Relaxed structures: P63/mmc Re(0001) on P42/mnm TaO2(101)

4 cells of Re(0001) on 1 of TaO2(101), with [1-100] along [010]; the film is strained by +3.8% and +3.8% in the plane and −2.4% along its normal. The learned potential PET-MAD placed the film on the substrate, for up to three pairs of terminations. DFT then relaxed up to 6 Å on each side of the interface, with the rest of the substrate held and the rest of the film rigid, and the same atoms of each slab alone.

The interface (O20Re24Ta10), relaxed in r2SCAN+rVV10:
54
Lattice="4.948 0 0 0 5.7118 0 0 0 38.4" pbc="T T F"
O 1.124 1.908 7.273
O 1.358 4.767 7.267
Ta 0.173 0.265 8.037
Ta 2.302 3.123 8.043
O 3.563 1.541 8.472
O 3.863 4.396 8.46
O 1.098 0.512 9.799
O 1.374 3.368 9.805
Ta 2.567 1.776 10.3
Ta 4.853 4.629 10.296
O 3.448 0.023 11.137
O 3.973 2.878 11.139
O 1.528 1.676 12.162
O 0.947 4.53 12.16
Ta 0 2.851 12.915
Ta 2.474 5.707 12.915
O 3.505 4.039 13.465
O 4.007 1.276 13.6
O 1.362 0.264 14.613
O 0.911 2.961 14.637
Ta 2.456 4.269 15.266
Ta 4.884 1.314 15.6
O 3.886 5.435 15.887
O 3.468 2.596 15.951
O 1.523 4.166 17.142
O 1.095 1.327 17.151
Ta 2.491 2.546 18.158
Ta 0.238 5.335 18.215
O 3.722 1.015 18.312
O 3.922 3.874 18.344
Re 3.774 1.046 20.454
Re 1.296 2.452 20.484
Re 3.81 3.876 20.47
Re 1.357 5.312 20.51
Re 4.642 5.317 22.523
Re 2.162 1.056 22.553
Re 4.598 2.457 22.572
Re 2.163 3.843 22.55
Re 3.792 1.029 24.82
Re 1.325 2.463 24.829
Re 3.793 3.894 24.818
Re 1.326 5.317 24.811
Re 2.143 1.033 26.907
Re 4.617 2.461 26.907
Re 2.143 3.889 26.907
Re 4.617 5.317 26.907
Re 3.792 1.037 29.13
Re 1.318 2.465 29.13
Re 3.792 3.893 29.13
Re 1.318 5.321 29.13
Re 2.139 1.039 31.155
Re 4.613 2.467 31.155
Re 2.139 3.895 31.155
Re 4.613 5.323 31.155

The strained slab of P63/mmc Re(0001) alone (Re24), relaxed in r2SCAN+rVV10:
24
Lattice="4.948 0 0 0 5.7118 0 0 0 24" pbc="T T F"
Re 3.77 1.083 6.685
Re 1.296 2.512 6.685
Re 3.77 3.938 6.685
Re 1.296 5.368 6.685
Re 2.125 1.083 8.703
Re 4.599 2.511 8.703
Re 2.125 3.939 8.703
Re 4.599 5.367 8.703
Re 3.758 1.083 10.983
Re 1.284 2.511 10.983
Re 3.758 3.939 10.983
Re 1.284 5.367 10.983
Re 2.105 1.083 13.063
Re 4.579 2.511 13.063
Re 2.105 3.939 13.063
Re 4.579 5.367 13.063
Re 3.754 1.087 15.286
Re 1.28 2.515 15.286
Re 3.754 3.943 15.286
Re 1.28 5.371 15.286
Re 2.101 1.089 17.311
Re 4.575 2.517 17.311
Re 2.101 3.945 17.311
Re 4.575 5.373 17.311
